Relaxed point defects in GeSiS4 (I-4)

Each is one defect in a periodic cell, named by the atoms that it adds and removes. Nearby atoms may have rearranged, and its site needn't be the most stable one. Unless it was free, the lattice is the bulk crystal's, which may come from another functional.

Co in place of one Ge atom (CoGe7S32Si8, charge -1, atomic moments summing to 3.4 μB), relaxed in r2SCAN:
48
Lattice="-11.2317 0 0 0 -11.2317 0 -5.6159 -5.6159 8.8534" pbc="T T T"
Ge -5.612 -11.225 0.002
Ge -5.624 -5.613 0.002
S -6.873 -7.085 1.135
S -1.25 -7.081 1.127
S -9.995 -4.166 1.135
S -4.369 -4.162 1.146
S -6.871 -1.462 1.139
S -1.224 -1.433 1.142
S -10.016 -9.808 1.165
S -4.359 -9.78 1.165
Si -11.204 -8.436 2.193
Si -5.615 -8.422 2.223
Si -11.268 -2.792 2.185
Si -5.616 -2.801 2.219
S -9.863 -12.8 3.251
S -4.246 -12.791 3.273
S -12.594 -9.655 3.276
S -6.976 -9.666 3.285
S -4.272 -7.162 3.291
S -9.916 -7.146 3.315
S -12.546 -4.072 3.325
S -6.948 -4.057 3.304
Ge -14.023 -8.404 4.433
Ge -8.447 -8.405 4.417
Ge -14.028 -2.825 4.423
Ge -8.452 -2.821 4.426
S -9.688 -9.899 5.547
S -12.758 -6.935 5.525
S -9.698 -4.306 5.524
S -12.785 -12.573 5.56
S -7.191 -12.606 5.581
S -4.058 -9.869 5.57
S -7.196 -6.991 5.586
S -4.048 -4.257 5.578
Si -14.043 -11.229 6.63
Si -8.43 -11.229 6.631
Si -14.042 -5.641 6.65
Si -8.404 -5.578 6.656
S -12.674 -15.598 7.704
S -7.022 -15.623 7.676
S -15.389 -12.484 7.701
S -9.77 -12.478 7.724
S -12.692 -9.976 7.709
S -7.072 -9.973 7.691
S -9.758 -6.851 7.729
S -15.393 -6.831 7.697
Ge -5.623 -11.231 8.846
Co -5.61 -5.618 8.846

Co in place of one Ge atom (CoGe7S32Si8, charge +1), relaxed in r2SCAN:
48
Lattice="-11.2317 0 0 0 -11.2317 0 -5.6159 -5.6159 8.8534" pbc="T T T"
Ge -0.008 -5.614 0.009
S -10.112 -9.846 1.079
S -4.356 -9.782 1.129
S -6.882 -7.086 1.136
S -1.293 -7.089 1.124
S -9.954 -4.159 1.133
S -4.381 -4.163 1.137
S -6.893 -1.459 1.099
S -1.124 -1.384 1.066
Si -11.31 -8.431 2.234
Si -5.619 -8.429 2.198
Si -11.164 -2.79 2.219
Si -5.629 -2.795 2.186
S -4.271 -12.744 3.228
S -9.871 -7.215 3.216
S -12.615 -4.004 3.197
S -9.848 -12.771 3.32
S -12.605 -9.682 3.344
S -6.963 -9.705 3.261
S -4.273 -7.17 3.278
S -6.953 -4.049 3.293
Ge -2.826 -13.989 4.384
Ge -8.426 -8.465 4.405
Ge -8.386 -14.029 4.456
Ge -2.864 -8.428 4.457
S -7.166 -6.996 5.53
S -4.077 -4.238 5.511
S -12.803 -12.578 5.564
S -7.142 -12.595 5.625
S -9.678 -9.906 5.559
S -4.11 -9.89 5.598
S -12.838 -6.995 5.646
S -9.629 -4.25 5.642
Si -8.408 -5.677 6.634
Si -14.045 -5.532 6.616
Si -14.06 -11.237 6.651
Si -8.422 -11.232 6.663
S -12.681 -15.551 7.704
S -15.399 -12.499 7.738
S -9.777 -12.486 7.72
S -12.699 -9.984 7.704
S -7.078 -9.964 7.736
S -9.751 -6.892 7.744
S -6.978 -15.714 7.775
S -15.435 -6.724 7.784
Ge -11.236 -5.611 8.843
Ge -11.248 -11.236 8.85
Co -16.837 -5.615 8.852

Co in place of one Ge atom (CoGe7S32Si8, charge +3, atomic moments summing to 1.4 μB), relaxed in r2SCAN:
48
Lattice="-11.2317 0 0 0 -11.2317 0 -5.6159 -5.6159 8.8534" pbc="T T T"
Ge -11.22 -5.608 0.003
Ge -5.624 -5.617 0.004
S -10.116 -9.867 1.083
S -4.353 -9.794 1.126
S -6.88 -7.094 1.13
S -1.291 -7.103 1.094
S -4.376 -4.155 1.144
S -9.929 -4.128 1.106
S -6.915 -1.474 1.091
S -1.115 -1.362 1.081
Si -11.311 -8.409 2.249
Si -5.607 -8.426 2.201
Si -11.144 -2.803 2.237
Si -5.643 -2.797 2.191
S -12.643 -4.006 3.148
S -4.298 -12.73 3.237
S -9.835 -7.208 3.186
S -9.855 -12.761 3.339
S -6.933 -9.71 3.283
S -4.254 -7.158 3.265
S -6.964 -4.064 3.304
S -12.575 -9.685 3.361
Ge -2.836 -13.984 4.366
Ge -8.411 -8.464 4.407
Ge -8.385 -14.025 4.469
Ge -2.864 -8.431 4.455
S -7.154 -6.975 5.525
S -4.085 -4.252 5.482
S -12.786 -12.603 5.554
S -7.126 -12.59 5.625
S -9.682 -9.9 5.553
S -4.105 -9.917 5.574
S -12.836 -7.023 5.682
S -9.645 -4.227 5.671
Si -14.044 -11.252 6.637
Si -8.433 -5.687 6.618
Si -14.033 -5.517 6.586
Si -8.411 -11.222 6.658
S -12.71 -15.547 7.735
S -15.38 -12.503 7.746
S -9.752 -12.482 7.737
S -12.68 -9.985 7.68
S -7.061 -9.949 7.732
S -6.969 -15.717 7.778
S -9.731 -6.904 7.772
S -15.466 -6.715 7.752
Co -16.838 -5.615 8.848
Ge -11.246 -5.625 8.849

Co in place of one Ge atom (CoGe7S32Si8, charge -3, atomic moments summing to 3.3 μB), loosely relaxed in r2SCAN:
48
Lattice="-11.2317 0 0 0 -11.2317 0 -5.6159 -5.6159 8.8534" pbc="T T T"
Ge -11.243 -5.621 0.036
Co -11.226 -0.01 0.004
S -9.978 -9.753 1.149
S -4.294 -4.097 1.147
S -1.267 -1.502 1.125
S -4.408 -9.773 1.171
S -6.952 -7.126 1.177
S -1.239 -7.069 1.197
S -10.023 -4.194 1.22
S -6.83 -1.449 1.151
Si -11.167 -8.461 2.202
Si -5.701 -8.426 2.218
Si -11.312 -2.774 2.203
Si -5.536 -2.794 2.198
S -9.854 -12.799 3.234
S -4.307 -7.172 3.249
S -6.918 -4.048 3.238
S -4.256 -12.754 3.338
S -12.606 -9.662 3.263
S -6.978 -9.702 3.354
S -9.938 -7.173 3.399
S -12.535 -4.053 3.415
Ge -2.826 -8.409 4.394
Ge -8.405 -2.815 4.382
Ge -14.032 -14.023 4.469
Ge -8.45 -8.434 4.466
S -7.092 -12.573 5.436
S -4.13 -9.88 5.465
S -12.793 -6.919 5.455
S -9.662 -4.306 5.459
S -12.823 -12.515 5.619
S -9.652 -9.958 5.604
S -7.186 -7.001 5.609
S -4.047 -4.244 5.612
Si -8.36 -11.335 6.62
Si -14.1 -11.13 6.644
Si -14.065 -5.681 6.661
Si -8.377 -5.535 6.652
S -12.66 -15.609 7.651
S -7.071 -15.59 7.702
S -9.581 -12.63 7.682
S -15.41 -12.449 7.699
S -7.049 -10.018 7.68
S -12.87 -9.836 7.71
S -15.335 -6.873 7.734
S -9.773 -6.826 7.669
Ge -11.235 -11.235 8.765
Ge -11.229 -5.605 8.827

Co in place of one Ge atom (CoGe7S32Si8, charge -2, atomic moments summing to 2.7 μB), loosely relaxed in r2SCAN:
48
Lattice="-11.2317 0 0 0 -11.2317 0 -5.6159 -5.6159 8.8534" pbc="T T T"
Ge -5.622 -5.613 0.005
Ge -0.008 -5.614 0.005
S -9.971 -9.744 1.128
S -6.874 -7.09 1.13
S -4.365 -4.159 1.143
S -6.865 -1.461 1.143
S -1.271 -1.488 1.11
S -4.367 -9.786 1.175
S -1.239 -7.064 1.153
S -10.009 -4.175 1.159
Si -11.16 -8.447 2.17
Si -5.622 -8.43 2.228
Si -11.315 -2.777 2.164
Si -5.613 -2.798 2.223
S -9.874 -12.798 3.222
S -12.585 -9.657 3.245
S -4.245 -12.798 3.283
S -6.989 -9.662 3.29
S -4.279 -7.168 3.291
S -9.927 -7.138 3.348
S -6.946 -4.052 3.301
S -12.535 -4.081 3.356
Ge -13.997 -8.404 4.411
Ge -8.448 -8.386 4.431
Ge -14.029 -2.844 4.435
Ge -8.478 -2.823 4.407
S -9.685 -9.906 5.547
S -12.751 -6.919 5.485
S -9.708 -4.32 5.491
S -12.794 -12.565 5.561
S -7.207 -12.613 5.57
S -4.039 -9.858 5.564
S -7.2 -6.984 5.61
S -4.037 -4.267 5.608
Si -14.046 -11.223 6.633
Si -8.427 -11.234 6.629
Si -14.048 -5.685 6.678
Si -8.391 -5.533 6.676
S -12.655 -15.606 7.68
S -7.076 -15.578 7.7
S -15.392 -12.479 7.698
S -9.766 -12.483 7.732
S -12.694 -9.972 7.72
S -7.072 -9.98 7.685
S -15.327 -6.876 7.737
S -9.768 -6.841 7.705
Co -16.839 -5.618 8.845
Ge -11.226 -5.612 8.843

Co in place of one Ge atom (CoGe7S32Si8, atomic moments summing to 2.5 μB), loosely relaxed in r2SCAN:
48
Lattice="-11.2317 0 0 0 -11.2317 0 -5.6159 -5.6159 8.8534" pbc="T T T"
Ge -5.613 -11.224 0.034
Ge -5.623 -5.614 0.007
S -10.044 -9.755 1.01
S -1.188 -1.476 1.012
S -6.87 -7.083 1.145
S -1.283 -7.059 1.109
S -9.976 -4.194 1.124
S -4.354 -9.783 1.186
S -4.373 -4.161 1.152
S -6.878 -1.454 1.161
Si -11.254 -8.42 2.156
Si -5.611 -8.413 2.233
Si -11.232 -2.822 2.165
Si -5.619 -2.805 2.227
S -9.882 -12.793 3.244
S -4.247 -12.783 3.276
S -12.581 -9.671 3.266
S -6.967 -9.663 3.303
S -9.905 -7.176 3.253
S -4.257 -7.152 3.294
S -12.575 -4.069 3.267
S -6.957 -4.062 3.309
Ge -14.023 -8.408 4.427
Ge -8.446 -8.41 4.422
Ge -14.029 -2.818 4.414
Ge -8.45 -2.815 4.421
S -9.697 -9.892 5.546
S -12.778 -12.588 5.559
S -7.195 -12.601 5.574
S -4.047 -9.875 5.559
S -12.773 -6.962 5.591
S -7.194 -6.967 5.584
S -9.69 -4.283 5.568
S -4.039 -4.273 5.581
Si -14.034 -11.237 6.628
Si -8.438 -11.225 6.63
Si -14.011 -5.597 6.683
Si -8.435 -5.611 6.677
S -12.642 -15.566 7.719
S -15.396 -12.493 7.685
S -9.77 -12.476 7.724
S -12.69 -9.982 7.708
S -7.067 -9.966 7.673
S -9.781 -6.869 7.745
S -7.064 -15.648 7.798
S -15.335 -6.795 7.85
Ge -5.626 -11.235 8.819
Co -5.611 -5.62 8.839

Co in place of one Ge atom (CoGe7S32Si8, charge +2, atomic moments summing to 0.8 μB), relaxed in r2SCAN:
48
Lattice="-11.2317 0 0 0 -11.2317 0 -5.6159 -5.6159 8.8534" pbc="T T T"
Ge -5.624 -11.227 -0.001
Co -11.22 -0.002 -0.001
S -10.124 -9.863 1.093
S -4.352 -9.786 1.13
S -6.884 -7.086 1.136
S -1.289 -7.11 1.096
S -4.385 -4.162 1.138
S -9.946 -4.142 1.114
S -6.908 -1.457 1.096
S -1.111 -1.372 1.083
Si -5.616 -8.422 2.195
Si -11.146 -2.811 2.245
Si -5.639 -2.796 2.181
Si -11.321 -8.412 2.26
S -4.282 -12.734 3.221
S -9.851 -7.212 3.204
S -12.644 -4.005 3.165
S -9.856 -12.767 3.336
S -6.951 -9.707 3.265
S -4.265 -7.165 3.271
S -6.961 -4.049 3.296
S -12.584 -9.691 3.364
Ge -2.84 -13.978 4.376
Ge -8.417 -8.474 4.409
Ge -8.374 -14.02 4.465
Ge -2.878 -8.441 4.453
S -7.159 -6.976 5.517
S -4.085 -4.253 5.488
S -12.801 -12.595 5.562
S -7.131 -12.589 5.635
S -9.679 -9.9 5.564
S -4.113 -9.908 5.59
S -12.845 -7.021 5.667
S -9.637 -4.227 5.663
Si -8.431 -5.691 6.613
Si -14.029 -5.516 6.588
Si -14.051 -11.244 6.651
Si -8.422 -11.224 6.673
S -12.701 -15.547 7.722
S -15.394 -12.506 7.739
S -9.772 -12.483 7.726
S -12.696 -9.983 7.696
S -7.068 -9.951 7.736
S -6.969 -15.726 7.775
S -9.735 -6.895 7.769
S -15.455 -6.713 7.759
Ge -11.251 -11.235 8.849
Ge -5.617 -11.228 8.849
